Relaxed crystal structures

CaYNi2As2 (P63/mmc), relaxed in r2SCAN:
{"group": "P6_3/mmc", "cell": {"a": 4.009, "c": 16.16}, "sites": [["Ca", "2a", 0, 0, 0], ["Y", "2b", 0, 0, 0.25], ["Ni", "4f", "1/3", "2/3", 0.1348], ["As", "4f", "1/3", "2/3", 0.6257]]}

CaNi2As2 (I4/mmm), relaxed in r2SCAN:
{"group": "I4/mmm", "cell": {"a": 4.065, "c": 9.884}, "sites": [["Ca", "2a", 0, 0, 0], ["Ni", "4d", 0, 0.5, 0.25], ["As", "4e", 0, 0, 0.3675]]}

Ca6Ni2As (P-3m1), relaxed in r2SCAN:
{"group": "P-3m1", "cell": {"a": 4.066, "c": 20.726}, "sites": [["Ni", "2d", "1/3", "2/3", 0.0004], ["Ca", "2c", 0, 0, 0.0879], ["Ca", "2d", "1/3", "2/3", 0.2522], ["Ca", "2d", "1/3", "2/3", 0.5753], ["As", "1b", 0, 0, 0.5]]}

CaNiAs (P63/mmc), relaxed in r2SCAN:
{"group": "P6_3/mmc", "cell": {"a": 3.984, "c": 8.423}, "sites": [["Ca", "2a", 0, 0, 0], ["Ni", "2c", "1/3", "2/3", 0.25], ["As", "2d", "1/3", "2/3", 0.75]]}

CaNiAs (P63/mmc), relaxed in PBEsol:
{"group": "P6_3/mmc", "cell": {"a": 3.962, "c": 8.327}, "sites": [["Ca", "2a", 0, 0, 0], ["Ni", "2c", "1/3", "2/3", 0.25], ["As", "2d", "1/3", "2/3", 0.75]]}

CaNiAs (I41md), relaxed in r2SCAN:
{"group": "I4_1md", "cell": {"a": 4.063, "c": 13.807}, "sites": [["Ca", "4a", 0, 0, 0], ["Ni", "4a", 0, 0, 0.5851], ["As", "4a", 0, 0, 0.4174]]}

CaNiAs (P-6m2), relaxed in r2SCAN:
{"group": "P-6m2", "cell": {"a": 3.98, "c": 4.223}, "sites": [["Ca", "1a", 0, 0, 0], ["Ni", "1d", "1/3", "2/3", 0.5], ["As", "1f", "2/3", "1/3", 0.5]]}

Ca2NiAs (Cmcm), relaxed in r2SCAN:
{"group": "Cmcm", "cell": {"a": 8.941, "b": 6.827, "c": 5.518}, "sites": [["Ca", "8g", 0.1786, 0.6638, 0.25], ["Ni", "4a", 0, 0, 0], ["As", "4c", 0, 0.2795, 0.25]]}

Ca2NiAs (Amm2), relaxed in r2SCAN:
{"group": "Amm2", "cell": {"a": 4.216, "b": 4.292, "c": 10.161}, "sites": [["Ca", "2a", 0, 0, 0.145], ["Ca", "2b", 0.5, 0, 0.8605], ["As", "2a", 0, 0, 0.4472], ["Ni", "2b", 0.5, 0, 0.5505]]}

Ca3Ni4As4 (P-6m2), relaxed in r2SCAN:
{"group": "P-6m2", "cell": {"a": 7.871, "c": 4.255}, "sites": [["Ca", "3j", 0.4994, 0.5006, 0], ["Ni", "1f", "2/3", "1/3", 0.5], ["Ni", "3k", 0.1644, 0.8356, 0.5], ["As", "1d", "1/3", "2/3", 0.5], ["As", "3k", 0.8323, 0.1677, 0.5]]}
